Relaxed point defects in Mg4Te3S (Pmm2)

Each is one defect in a periodic cell, named by the atoms that it adds and removes. Nearby atoms may have rearranged, and its site needn't be the most stable one. Unless it was free, the lattice is the bulk crystal's, which may come from another functional.

One interstitial Cd atom (CdMg32S8Te24), relaxed in r2SCAN+rVV10 with the lattice free:
65
Lattice="-8.9884 -8.8892 -0.0848 -8.8894 8.7891 -0.0846 26.6978 0.1494 -12.1987" pbc="T T T"
Mg 8.85 0.055 -12.33
Mg 13.277 0.19 -12.173
Mg 13.355 4.482 -11.991
Mg 17.79 4.497 -11.953
Mg 13.285 -4.445 -11.889
Mg 17.767 -4.335 -11.907
S 11.01 -4.399 -10.751
S 11.117 4.45 -10.759
S 15.528 -4.389 -10.694
Te 6.603 -0.029 -10.731
Te 19.982 0.084 -10.705
Te 15.577 0.234 -10.683
S 15.576 4.494 -10.7
Te 11.018 0.104 -10.593
Mg 15.454 -2.257 -9.447
Mg 10.999 -6.426 -9.329
Mg 6.604 -2.414 -9.302
Mg 11.027 -2.386 -9.298
Mg 6.63 2.384 -9.347
Mg 11.11 6.465 -9.35
Mg 11.08 2.547 -9.188
Mg 15.582 2.554 -9.162
Te 8.768 6.618 -7.894
Te 4.337 2.279 -7.764
Te 4.326 -2.346 -7.716
Te 13.291 -2.296 -7.67
Te 8.831 -6.494 -7.599
Te 8.822 -2.288 -7.619
Te 8.788 2.413 -7.59
Te 13.329 2.414 -7.543
Mg -0.085 -0.094 -6.256
Mg 7.699 4.604 -6.267
Mg 4.385 -0.025 -6.221
Mg 13.359 0.029 -6.133
Mg 8.872 0.052 -6.121
Mg 4.004 4.367 -5.967
Mg -0.056 4.406 -5.871
Mg 4.633 -4.368 -5.811
S -3.001 -4.59 -4.657
Te -2.306 -0.078 -4.616
Te -6.749 -0.046 -4.647
S -2.149 4.371 -4.564
Cd 0.532 -3.522 -4.548
Te 2.162 -0.077 -4.546
Te 6.601 -0.067 -4.53
S 2.028 4.42 -4.536
S 2.923 -4.304 -4.093
Mg -2.1 -2.614 -3.368
Mg -2.445 -6.529 -3.232
Mg -6.649 -2.46 -3.172
Mg -6.571 2.345 -3.143
Mg -2.239 2.333 -3.149
Mg 2.166 2.38 -3.133
Mg -2.124 6.36 -3.097
Mg 2.598 -2.244 -2.756
Te -8.995 2.353 -1.735
Te -4.343 -2.415 -1.595
Te -4.618 -6.565 -1.523
Te -8.883 -2.377 -1.535
Te 0.079 -2.312 -1.459
Te -0.031 2.311 -1.461
Te -4.409 2.214 -1.427
Te -4.155 6.542 -1.202
Mg -8.932 0.031 -0.193
Mg -4.411 -0.147 -0.047
